Relaxed structures from a DFT study of a Si dangling bond (backed by three N) near the interface of Si3N4 on the polar faces of Al0.25Ga0.75N

They can include metastable forms and reference structures, such as a clean host or a free molecule. Learned potentials proposed many of the starting structures, and made any amorphous part.

A periodic cell (Al40Ga110H41N292Si100, net moment 1 μB), relaxed in HSE06:
583
Lattice="11.0371 11.4701 0 -11.9201 11.4701 0 -0.3003 -0.2072 23.7841" pbc="T T T"
H -4.183 10.317 0.02
H 7.291 10.321 0.018
N 0.038 6.633 0.533
N -1.722 12.673 0.473
N 9.757 12.673 0.472
N -0.401 18.103 0.532
N -2.305 4.411 0.677
N -2.745 15.881 0.675
N 0.749 3.524 0.835
N 2.122 8.902 0.844
N -0.916 9.684 0.827
N -7.174 11.076 0.769
N 4.305 11.078 0.769
N -4.929 13.453 0.799
N 6.55 13.452 0.801
N -8.092 14.184 0.832
N 3.391 14.187 0.83
N 0.311 14.995 0.835
N -5.832 16.507 0.757
N 5.648 16.499 0.764
N 1.682 20.372 0.846
N -1.357 21.154 0.827
N -3.174 7.375 0.919
N -6.234 8.043 0.915
N 5.244 8.044 0.906
N -3.613 18.846 0.917
N 3.096 5.808 0.962
N -4.008 10.423 1.007
N 7.471 10.423 1.005
N -10.284 11.887 0.958
N 1.195 11.888 0.957
N 2.659 17.278 0.963
Ga -3.177 13.971 1.242
Ga 8.302 13.97 1.242
Ga -1.339 7.86 1.333
Al -2.227 10.972 1.319
Al 9.251 10.971 1.317
Ga -1.779 19.33 1.332
Al 0.405 1.68 1.355
Ga -0.528 4.874 1.393
Ga -3.645 5.575 1.441
Al 4.761 6.273 1.445
Ga 1.785 7.053 1.374
Al 0.838 10.192 1.423
Ga -5.383 11.746 1.421
Ga 6.096 11.746 1.422
Ga -8.557 12.362 1.437
Ga 2.922 12.366 1.434
Al -0.036 13.151 1.356
Ga -6.236 14.663 1.39
Ga 5.246 14.663 1.396
Ga -0.967 16.344 1.392
Ga -4.086 17.048 1.436
Ga 1.346 18.522 1.374
Al 0.397 21.661 1.424
Ga 2.577 4.096 1.457
Ga -4.491 8.633 1.545
Ga 6.987 8.632 1.54
Ga -7.578 9.33 1.496
Ga 3.901 9.331 1.491
Ga 2.138 15.566 1.457
Al 4.322 17.74 1.454
N -2.251 10.939 3.236
N 9.227 10.938 3.235
N 0.357 1.758 3.272
N -2.687 2.517 3.252
N -0.515 4.848 3.306
N -1.377 7.843 3.293
N 0.861 10.077 3.33
N -0.084 13.228 3.272
N -3.129 13.987 3.251
N -0.956 16.318 3.306
N -1.818 19.312 3.292
N 0.419 21.547 3.33
N 2.574 4.055 3.403
N -3.653 5.549 3.365
N -6.652 6.33 3.374
N 4.825 6.331 3.369
N 1.731 7.114 3.37
N 6.948 8.615 3.449
N -7.581 9.322 3.421
N 3.897 9.322 3.417
N -5.394 11.676 3.369
N 6.085 11.676 3.37
N -8.426 12.426 3.383
N 3.052 12.426 3.381
N -6.26 14.793 3.352
N 5.22 14.793 3.356
N 2.133 15.525 3.404
N -4.095 17.019 3.361
N 1.291 18.584 3.371
N -4.53 8.615 3.452
Ga -2.276 4.288 3.949
Al 3.041 5.831 3.916
Ga -0.932 9.648 3.931
Ga -10.234 11.918 3.916
Ga 1.245 11.919 3.915
Ga -1.823 12.714 3.94
Ga 9.656 12.713 3.94
Ga -4.923 13.485 3.924
Ga 6.556 13.484 3.926
Ga -2.718 15.759 3.947
Al 2.6 17.3 3.918
Ga -1.374 21.118 3.93
Ga 0.802 3.522 3.964
Ga -0.034 6.609 3.992
Ga -3.148 7.343 3.977
Al -6.263 8.079 4.014
Al 5.215 8.079 4.011
Al 2.139 8.855 3.996
Ga -4.026 10.436 3.969
Ga 7.453 10.435 3.968
Ga -7.134 11.144 4.035
Ga 4.344 11.144 4.033
Ga -8.017 14.226 3.986
Ga 3.462 14.226 3.988
Ga 0.361 14.992 3.963
Al -5.833 16.528 3.969
Al 5.647 16.527 3.974
Ga -0.475 18.079 3.991
Ga -3.59 18.813 3.975
Al 1.697 20.325 3.997
N 2.999 5.843 5.845
N 2.558 17.313 5.847
N -1.381 1.227 5.893
N 0.774 3.544 5.919
N -2.227 4.3 5.9
N -0.032 6.558 5.942
N -3.143 7.36 5.913
N -6.286 8.129 5.893
N 5.192 8.129 5.891
N -9.314 8.852 5.898
N 2.165 8.852 5.897
N -0.943 9.651 5.882
N -4.056 10.455 5.921
N 7.423 10.455 5.92
N -10.226 11.931 5.89
N 1.253 11.931 5.889
N -1.823 12.697 5.893
N -4.932 13.429 5.898
N 6.547 13.428 5.899
N -8.025 14.22 5.928
N 3.454 14.22 5.929
N 0.333 15.014 5.918
N -2.668 15.77 5.898
N -5.813 16.513 5.855
N 5.666 16.513 5.859
N -0.473 18.028 5.941
N -3.585 18.83 5.911
N -1.385 21.121 5.882
N -7.11 11.129 5.985
N 4.369 11.129 5.984
Ga -2.717 2.498 6.511
Ga 2.569 4.052 6.519
Al -0.496 4.801 6.522
Ga -3.605 5.557 6.497
Ga -6.705 6.319 6.514
Ga 4.773 6.319 6.512
Al 1.722 7.093 6.489
Ga -1.365 7.873 6.533
Ga -4.503 8.644 6.504
Ga 6.976 8.644 6.503
Al -7.584 9.364 6.523
Al 3.895 9.364 6.522
Ga -10.647 10.146 6.546
Ga 0.832 10.146 6.546
Ga -2.268 10.917 6.542
Ga 9.211 10.916 6.542
Al -5.372 11.684 6.53
Al 6.106 11.683 6.53
Ga -3.159 13.969 6.51
Ga -6.252 14.729 6.53
Ga 5.227 14.728 6.531
Ga 2.128 15.521 6.52
Al -0.938 16.271 6.522
Ga -4.047 17.028 6.495
Al 1.281 18.563 6.489
Ga -1.808 19.343 6.532
Ga 0.385 1.737 6.555
Ga -8.467 12.435 6.562
Ga 3.011 12.434 6.562
Ga -0.056 13.208 6.555
N -0.487 4.789 8.418
N -3.652 5.552 8.433
N 1.726 7.094 8.379
N -4.533 8.626 8.448
N 6.945 8.625 8.447
N -7.556 9.328 8.413
N 3.923 9.328 8.412
N -5.383 11.686 8.434
N 6.096 11.685 8.434
N -0.929 16.259 8.418
N -4.093 17.022 8.431
N 1.285 18.564 8.38
N 0.417 1.7 8.526
N -2.721 2.501 8.453
N 2.611 4.007 8.48
N -6.652 6.314 8.474
N 4.826 6.314 8.472
N -1.373 7.909 8.474
N -10.633 10.19 8.519
N 0.846 10.189 8.519
N -2.267 10.913 8.494
N 9.211 10.913 8.494
N -8.497 12.47 8.524
N 2.982 12.47 8.524
N -0.025 13.17 8.526
N -3.163 13.971 8.453
N -6.289 14.753 8.489
N 5.19 14.753 8.489
N 2.17 15.477 8.48
N -1.815 19.38 8.473
Ga -2.28 4.309 9.028
Al -5.372 5.032 9.05
Ga -0.038 6.601 9.024
Ga -3.165 7.358 9.016
Al -6.256 8.088 9.027
Al 5.223 8.088 9.027
Ga -2.722 15.779 9.027
Al -5.814 16.502 9.049
Ga -0.48 18.072 9.024
Ga -3.607 18.828 9.015
Ga -1.391 1.234 9.107
Ga 0.844 3.515 9.129
Ga 3.022 5.814 9.089
Ga -9.325 8.856 9.107
Ga 2.154 8.856 9.107
Ga -4.052 10.408 9.084
Ga 7.426 10.407 9.084
Ga -7.168 11.133 9.063
Ga 4.311 11.132 9.063
Ga -1.833 12.705 9.107
Ga -4.94 13.468 9.09
Ga 6.539 13.468 9.09
Al -8.023 14.227 9.101
Al 3.456 14.227 9.101
Ga 0.402 14.985 9.128
Ga 2.58 17.284 9.089
Ga -0.919 9.692 9.189
Al -10.203 11.922 9.165
Al 1.276 11.922 9.165
Ga -1.361 21.162 9.189
N -5.351 4.998 10.944
N -0.018 6.64 10.948
N -3.136 7.379 10.924
N -6.268 8.083 10.915
N 5.211 8.083 10.915
N -5.792 16.469 10.943
N -0.46 18.11 10.947
N -3.578 18.849 10.923
N -2.283 4.311 10.951
N 2.964 5.84 11.037
N -4.049 10.409 11.048
N 7.43 10.409 11.047
N -7.213 11.045 11.003
N 4.265 11.045 11.003
N -8.018 14.234 11.001
N 3.461 14.233 11.001
N -2.725 15.781 10.951
N 2.523 17.31 11.036
N -1.411 1.293 11.051
N 0.82 3.495 11.126
N -9.302 8.805 11.075
N 2.177 8.804 11.076
N -10.234 11.92 11.088
N 1.245 11.92 11.088
N -1.852 12.764 11.05
N -4.883 13.449 11.061
N 6.596 13.449 11.061
N 0.378 14.965 11.125
N -0.922 9.752 11.209
N -1.364 21.222 11.208
Ga -0.51 4.863 11.525
Ga -0.952 16.334 11.524
Al 0.353 1.707 11.644
Al -2.693 2.577 11.576
Ga -3.618 5.617 11.581
Ga -6.697 6.269 11.556
Ga 4.782 6.269 11.557
Ga -1.382 7.897 11.602
Ga -4.496 8.593 11.564
Ga 6.982 8.593 11.564
Al -7.553 9.262 11.599
Al 3.926 9.262 11.6
Ga -5.455 11.636 11.592
Ga 6.023 11.636 11.592
Al -0.088 13.177 11.644
Al -3.134 14.047 11.575
Ga -6.252 14.697 11.627
Ga 5.227 14.697 11.627
Ga -4.06 17.088 11.58
Ga -1.823 19.368 11.602
Al 1.668 7.07 11.675
Ga -8.445 12.435 11.702
Ga 3.033 12.434 11.702
Al 1.226 18.541 11.674
Ga 2.604 4.056 11.781
Ga -2.348 11.025 11.752
Ga 9.131 11.025 11.752
Ga 2.162 15.526 11.78
Ga -10.537 10.116 11.864
Ga 0.942 10.115 11.864
H 0.239 1.509 13.223
H -0.204 12.978 13.223
H -8.213 12.59 13.285
H 3.266 12.589 13.285
N -2.536 2.944 13.382
N -5.824 11.495 13.425
N 5.655 11.494 13.426
N -2.977 14.414 13.382
N -0.683 5.197 13.452
N -3.403 5.765 13.495
N -6.47 6.101 13.454
N 5.008 6.101 13.455
N 1.387 7.154 13.548
N -1.493 7.809 13.495
N -4.504 8.273 13.451
N 6.974 8.273 13.451
N -1.125 16.667 13.451
N -3.844 17.235 13.495
N 0.945 18.626 13.546
N -1.935 19.28 13.494
N -7.426 8.685 13.553
N 4.053 8.685 13.554
N 2.948 4.279 13.66
N -6.35 14.608 13.733
N 5.129 14.607 13.732
N 2.507 15.748 13.657
N -9.908 9.832 13.813
N 1.571 9.83 13.815
N -2.9 11.474 13.807
N 8.578 11.474 13.807
H -0.019 4.533 13.876
Si -2.327 4.563 13.928
H -7.219 9.618 13.943
H 4.259 9.618 13.944
H -5.38 14.863 13.946
H 6.1 14.862 13.945
Si -2.768 16.034 13.927
H -0.46 16.003 13.875
Si -3.088 7.407 14.006
Si -5.995 7.611 14.04
Si 5.484 7.611 14.042
Si -3.53 18.877 14.006
Si -0.22 6.838 14.114
Si -0.662 18.308 14.113
Si -7.372 16.122 14.216
Si 4.107 16.121 14.215
H 0.453 2.652 14.307
Si 2.379 8.345 14.314
H 0.01 14.119 14.305
Si 1.936 19.816 14.312
H -2.162 10.982 14.359
H 9.318 10.982 14.359
Si -4.523 11.195 14.488
Si 6.955 11.194 14.489
Si -6.309 12.824 14.455
Si 5.169 12.823 14.455
Si -3.077 13.196 14.566
Si 8.401 13.196 14.566
N 0.556 3.392 15.01
N 0.114 14.86 15.007
Si 2.174 3.909 15.127
Si -10.581 10.606 15.11
Si 0.898 10.605 15.111
Si 1.732 15.377 15.124
N -4.656 12.86 15.151
N 6.822 12.86 15.151
N -10.392 12.277 15.38
N 1.087 12.276 15.38
N -0.805 10.654 15.531
N -1.246 22.125 15.53
N -2.274 4.316 15.595
N -2.715 15.786 15.594
N -3.02 7.854 15.713
N -8.551 14.218 15.71
N 2.927 14.216 15.707
N -3.462 19.324 15.713
N -1.376 1.84 15.765
N -5.795 7.657 15.752
N 5.683 7.657 15.753
N -4.893 10.182 15.787
N 6.585 10.182 15.788
N -7.26 11.949 15.77
N 4.219 11.948 15.77
N -1.818 13.309 15.765
N -0.391 6.788 15.866
N -7.222 16.311 15.949
N 4.256 16.309 15.947
N -0.833 18.259 15.865
Si -0.861 3.461 16.025
N -8.675 8.049 16.004
N 2.805 8.047 16.007
Si -1.302 14.93 16.023
Si -0.095 0.811 16.134
Si -0.537 12.28 16.135
Si -8.895 12.656 16.143
Si 2.583 12.655 16.143
H -2.439 5.106 16.202
H -2.879 16.576 16.202
N 1.944 5.255 16.259
Si -4.449 8.591 16.289
Si 7.03 8.592 16.29
N 1.5 16.726 16.252
Si -1.677 7.583 16.747
Si -7.111 7.934 16.744
Si 4.37 7.934 16.748
N -10.198 10.024 16.747
N 1.281 10.022 16.748
Si -2.119 19.053 16.747
Si -6.212 10.87 16.775
Si 5.267 10.871 16.776
Si -7.388 14.82 16.842
Si 4.089 14.819 16.842
H -5.508 13.53 16.925
H 5.969 13.531 16.926
Si 0.487 5.753 17.007
Si 0.045 17.223 17.004
Si 3.437 5.4 17.06
Si -0.369 10.201 17.15
Si 2.993 16.869 17.054
Si -0.811 21.672 17.149
Si -8.973 9.164 17.444
Si 2.506 9.164 17.446
N -7.241 9.581 17.375
N 4.238 9.581 17.377
N -0.414 4.217 17.468
N -0.855 15.687 17.466
N -6.233 13.835 17.579
N 5.244 13.836 17.58
H -4.671 6.055 17.697
H -5.114 17.525 17.698
N -1.184 8.917 17.787
N -9.332 12.834 17.788
N 2.148 12.832 17.788
N -1.625 20.387 17.786
N -0.146 0.317 17.858
N -2.08 6.433 17.943
N -0.588 11.786 17.859
N -2.521 17.904 17.942
N 4.052 6.708 17.957
N -4.402 8.773 18.004
N 7.075 8.773 18.005
N -5.082 11.596 18.032
N 6.398 11.596 18.032
N 3.606 18.178 17.95
N 3.5 4.013 18.066
N 3.051 15.482 18.06
H -9.893 12.099 18.189
H 1.588 12.097 18.19
N 0.6 6.75 18.44
N 0.159 18.22 18.438
H -3.175 13.616 18.522
H 8.301 13.618 18.523
Si -3.991 17.468 18.65
Si -3.55 5.997 18.651
Si -4.116 10.366 18.729
Si 7.363 10.366 18.729
Si -9.245 14.206 18.797
Si 2.231 14.206 18.797
Si -1.419 3.895 18.906
Si -1.859 15.365 18.904
N -1.83 2.213 18.976
Si -6.023 12.755 19.008
Si 5.459 12.757 19.01
N -2.271 13.683 18.977
N -3.125 4.434 19.2
Si -0.913 6.517 19.228
N -9.372 8.849 19.182
N 2.107 8.849 19.184
N -3.567 15.904 19.195
Si -1.354 17.987 19.226
Si -1.117 0.688 19.274
Si -1.557 12.158 19.275
N -2.506 10.677 19.352
N 8.973 10.676 19.35
Si -1.374 9.301 19.486
Si -1.816 20.771 19.485
Si -4.98 8.129 19.567
Si 6.498 8.13 19.57
Si 4.268 6.289 19.682
Si 3.828 17.754 19.67
N 1.304 3.036 19.828
Si 1.598 7.27 19.787
N -6.943 11.408 19.811
N 4.537 11.411 19.811
N 0.859 14.505 19.826
Si 1.158 18.739 19.784
N -0.548 4.982 19.932
N -0.99 16.452 19.931
N -8.101 13.765 19.976
N 3.373 13.769 19.979
N 4.979 16.382 20.028
N 2.558 5.867 20.128
N -3.984 6.866 20.1
N -6.587 7.93 20.118
N 4.892 7.933 20.125
N -6.5 16.391 20.058
N 2.118 17.336 20.124
N -4.424 18.336 20.099
N -1.585 7.779 20.17
N -4.841 9.757 20.169
N 6.638 9.758 20.17
N -5.526 13.96 20.221
N 5.954 13.96 20.225
N -2.026 19.248 20.168
Si -4.376 4.06 20.294
Si -4.811 15.525 20.295
N -0.028 9.893 20.435
Si -9.763 10.066 20.421
Si 1.717 10.067 20.422
N -9.784 11.793 20.358
N 1.696 11.794 20.358
N -0.47 21.364 20.435
Si 1.124 4.663 20.469
Si 0.683 16.133 20.467
Si -7.027 14.839 20.617
Si 4.451 14.843 20.612
Si -6.697 9.744 20.65
Si 4.783 9.747 20.652
Si -8.151 12.204 20.653
Si 3.329 12.207 20.654
Si 1.126 1.603 20.904
Si 0.686 13.074 20.905
N -0.492 0.939 20.996
H -0.386 10.705 20.952
N -0.932 12.408 20.997
H -0.828 22.176 20.951
Si -2.79 7.377 21.319
H 0.145 8.224 21.349
Si -3.23 18.847 21.319
H -0.295 19.694 21.346
N 0.692 7.366 21.4
N 0.252 18.836 21.397
N -8.341 9.89 21.516
N 3.14 9.895 21.517
Si -4.219 10.093 21.767
Si 7.261 10.094 21.767
N -4.134 4.327 22.034
N -3.546 11.747 22.022
N 7.932 11.749 22.019
N -4.565 15.787 22.029
N 0.77 4.83 22.183
N -1.937 6.031 22.212
N -3.283 8.743 22.176
N 8.2 8.746 22.174
N 0.331 16.301 22.181
N -2.376 17.502 22.212
N -5.95 10.15 22.253
N 5.531 10.155 22.253
H -4.351 12.295 22.342
H 7.126 12.298 22.334
N -7.859 12.408 22.332
N 3.625 12.414 22.331
N -7.418 15.103 22.271
N 4.065 15.117 22.268
Si -1.669 1.256 22.376
N 1.661 2.296 22.396
N -1.374 3.035 22.382
H -6.015 6.142 22.394
Si -2.108 12.725 22.377
N 1.226 13.769 22.394
N -1.807 14.504 22.383
Si -0.171 6.24 22.493
Si -0.61 17.711 22.492
Si -2.524 4.407 22.688
Si -2.957 15.875 22.686
Si -7.43 10.827 22.803
Si 4.052 10.832 22.803
Si -6.165 16.234 22.775
Si 5.319 16.222 22.792
Si 0.364 3.35 22.895
Si -8.509 13.877 22.897
Si 2.979 13.885 22.894
Si -0.072 14.821 22.896
H 1.889 8.683 23.608
H -1.264 9.459 23.589
H 1.45 20.153 23.61
H -1.704 20.929 23.589
H -3.527 7.331 23.694
H -6.505 7.887 23.68
H 4.977 7.883 23.67
H -3.969 18.799 23.692
